Relaxed surfaces of Ge5Se5P12 (P21/m)

Miller indices refer to the conventional cell with roughly a = 54.8 Å, b = 3.5 Å, c = 5.5 Å, beta = 90.7°. A slab's termination, or an adsorbate's site, needn't be the most stable one. Unless it was free, the lattice is the bulk crystal's, which may come from another functional.

A (001) slab (20 Ge, 48 P and 20 Se atoms), relaxed in r2SCAN+rVV10:
88
Lattice="3.4189 0 0 0 54.2073 0 0 0 25.2076" pbc="T T F"
Se 0.855 37.349 6.899
Se 0.855 47.104 7.114
Se 0.855 2.637 7.222
Se 0.855 12.321 7.326
Se 0.855 22.216 7.375
Ge 2.564 37.364 8.492
Ge 2.564 47.087 8.711
Ge 2.564 2.615 8.819
Ge 2.564 12.328 8.923
P 0.855 40.331 8.938
Ge 2.564 22.129 8.969
P 0.855 34.376 9.034
P 0.855 44.118 9.04
P 0.855 50.052 9.113
P 0.855 5.577 9.238
P 0.855 19.099 9.203
P 0.855 53.849 9.157
P 0.855 9.367 9.293
P 0.855 15.293 9.272
P 0.855 25.058 9.455
P 2.564 27.785 9.727
P 0.855 30.549 9.669
P 2.564 35.522 10.008
P 2.564 39.245 9.976
P 2.564 45.153 10.132
P 2.564 0.685 10.241
P 2.564 48.986 10.175
P 2.564 4.505 10.293
P 2.564 20.136 10.284
P 2.564 10.416 10.371
P 2.564 14.251 10.356
P 2.564 23.961 10.508
Ge 0.855 42.186 10.454
Ge 0.855 51.934 10.596
Ge 0.855 7.453 10.73
Ge 0.855 17.216 10.698
Ge 0.855 32.674 10.726
P 0.855 26.799 10.891
P 2.564 29.692 10.926
Se 2.564 42.133 12.052
Se 2.564 51.916 12.193
Se 2.564 7.427 12.327
Se 2.564 17.252 12.297
Se 2.564 32.955 12.302
Se 0.855 21.531 12.906
Se 0.855 37.234 12.91
Se 0.855 47.059 12.88
Se 0.855 2.57 13.014
Se 0.855 12.354 13.156
P 0.855 24.794 14.282
P 2.564 27.687 14.316
Ge 2.564 21.812 14.481
Ge 2.564 37.271 14.509
Ge 2.564 47.034 14.478
Ge 2.564 2.552 14.612
P 0.855 30.526 14.7
Ge 2.564 12.3 14.753
P 0.855 44.07 14.836
P 0.855 34.351 14.923
P 0.855 40.236 14.851
P 0.855 49.981 14.915
P 0.855 5.501 15.033
P 0.855 53.801 14.967
P 0.855 9.333 15.076
P 0.855 15.242 15.232
P 0.855 18.964 15.2
P 2.564 23.937 15.538
P 0.855 26.701 15.48
P 2.564 29.429 15.752
P 2.564 39.193 15.936
P 2.564 45.119 15.915
P 2.564 35.387 16.005
P 2.564 48.909 15.969
P 2.564 0.637 16.051
P 2.564 4.434 16.094
P 2.564 10.368 16.167
P 2.564 20.11 16.174
Ge 0.855 32.357 16.238
P 2.564 14.155 16.27
Ge 0.855 42.158 16.285
Ge 0.855 51.872 16.389
Ge 0.855 7.4 16.496
Ge 0.855 17.122 16.715
Se 2.564 32.271 17.832
Se 2.564 42.165 17.882
Se 2.564 51.849 17.985
Se 2.564 7.382 18.093
Se 2.564 17.137 18.309
